Relaxed crystal structures

HfO2 (P21/c), relaxed in HSE06:
{"group": "P2_1/c", "cell": {"a": 5.127, "b": 5.175, "c": 5.302, "beta": 99.57}, "sites": [["Hf", "4e", 0.2244, 0.0415, 0.2923], ["O", "4e", 0.0503, 0.7429, 0.5217], ["O", "4e", 0.4316, 0.1698, 0.6523]]}

Y4Zr3O12 (P1), relaxed in HSE06:
{"group": "P1", "cell": {"a": 6.317, "b": 6.342, "c": 6.572, "alpha": 100.45, "beta": 99.19, "gamma": 99.8}, "sites": [["Y", "1a", 0, 0, 0], ["Zr", "1a", 0.1478, 0.5932, 0.3276], ["Zr", "1a", 0.8503, 0.3944, 0.6782], ["Zr", "1a", 0.3052, 0.1256, 0.6049], ["Y", "1a", 0.6944, 0.8593, 0.3942], ["Y", "1a", 0.6066, 0.2925, 0.135], ["Y", "1a", 0.3917, 0.6931, 0.8657], ["O", "1a", 0.3205, 0.0695, 0.9027], ["O", "1a", 0.9567, 0.3375, 0.106], ["O", "1a", 0.0894, 0.9109, 0.3273], ["O", "1a", 0.6744, 0.9312, 0.0766], ["O", "1a", 0.0389, 0.6616, 0.88], ["O", "1a", 0.9257, 0.0922, 0.6778], ["O", "1a", 0.1828, 0.4075, 0.5603], ["O", "1a", 0.559, 0.1787, 0.436], ["O", "1a", 0.41, 0.5735, 0.1827], ["O", "1a", 0.8282, 0.5612, 0.435], ["O", "1a", 0.4121, 0.8159, 0.5715], ["O", "1a", 0.579, 0.4064, 0.8137]]}

LaYO2(O2) (Cm), relaxed in HSE06:
{"group": "Cm", "cell": {"a": 6.655, "b": 3.958, "c": 6.468, "beta": 98.11}, "sites": [["La", "2a", 0, 0, 0], ["Y", "2a", 0.3977, 0, 0.4598], ["O", "2a", 0.0524, 0, 0.3845], ["O", "2a", 0.3536, 0, 0.1053], ["O", "2a", 0.6247, 0, 0.7843], ["O", "2a", 0.782, 0, 0.6483]]}

LaYO2(O2) (P21/m), relaxed in HSE06:
{"group": "P2_1/m", "cell": {"a": 6.592, "b": 3.989, "c": 6.495, "beta": 98.6}, "sites": [["La", "2e", 0.449, 0.25, 0.2329], ["Y", "2e", 0.0452, 0.25, 0.775], ["O", "2e", 0.3861, 0.25, 0.8581], ["O", "2e", 0.0824, 0.25, 0.1378], ["O", "2e", 0.8381, 0.25, 0.4362], ["O", "2e", 0.6862, 0.25, 0.5785]]}
